Computed properties of Co3NCl2I (Pm)

Co3NCl2I was derived from Zn3PCl2I (Pm; itself a constructed crystal) by replacing P by N, then replacing Zn by Co. Relaxed with rVV10 (VASP) in place of rVV10 (our DFT code), this cell has proportions that differ by 5%, so its geometry is uncertain.

The geometry is from r2SCAN+rVV10 (our DFT code, 500 eV cutoff) under symmetry constraints. Single-point runs followed with the hybrid HSE06 (our DFT code), PBEsol+SOC (VASP) and LDA (VASP).

Computing times, on virtual CPUs of a shared AMD EPYC server
Method | k-points | One run
r2SCAN+rVV10 (our DFT code) | 6×10×6 | 2.8 min on 2 CPUs
PBEsol+SOC (VASP) | 6×10×6 | not given
LDA (VASP) | 6×10×6 | not given
r2SCAN (our DFT code) | 6×10×6 | 1.9 min on 2 CPUs
HSE06 (our DFT code) | 6×10×6 | 2.9 min on 12 CPUs
One run is the wall time to compute the 7-atom cell from scratch, at fixed geometry with those k-points, plus any analysis of its bands, orbitals and charges, which differs between methods.

r2SCAN+rVV10 tends to overstate a metal's moments. The formation energy's elemental references include the I2 molecule. HSE06 tends to make a metal's bands too wide and its moments too large, so a GGA is often nearer to measurement. The density of states is a broadened average over interpolated bands, and can be 20% or more from the value at the Fermi level itself. The spins were started parallel, and another order may lie lower.

data_Co3NCl2I
_symmetry_space_group_name_H-M 'Pm'
_symmetry_Int_Tables_number 6
_cell_length_a 5.741
_cell_length_b 3.511
_cell_length_c 6.282
_cell_angle_alpha 90
_cell_angle_beta 91.39
_cell_angle_gamma 90
loop_
_atom_site_label
_atom_site_fract_x
_atom_site_fract_y
_atom_site_fract_z
N1 0.0918 0 0.6897
Cl1 0.6458 0 0.0118
Cl2 0.1248 0.5 0.2168
Co1 0.045 0 0.9748
Co2 0.404 0 0.7256
Co3 0.0744 0.5 0.6173
I1 0.6334 0.5 0.5145

Property | Method and value
Formation energy (eV/atom) | r2SCAN+rVV10 gives −0.331
Spin moment per atom (μB) | r2SCAN+rVV10 gives 0.71, HSE06 gives 0.71, PBEsol+SOC gives 0.54, LDA gives 0.49
Volume per atom (Å³) | r2SCAN+rVV10 gives 18.08
Density of states at E_F (states/eV per atom) | r2SCAN+rVV10 gives 0.18, HSE06 gives 0.06, PBEsol+SOC gives 0.78, LDA gives 0.96
Highest phonon at Γ (cm⁻¹) | r2SCAN+rVV10 gives 672

It has no band gap in r2SCAN+rVV10. It has none in HSE06 either.

At 0 K, r2SCAN+rVV10 finds no imaginary vibration at the zone centre.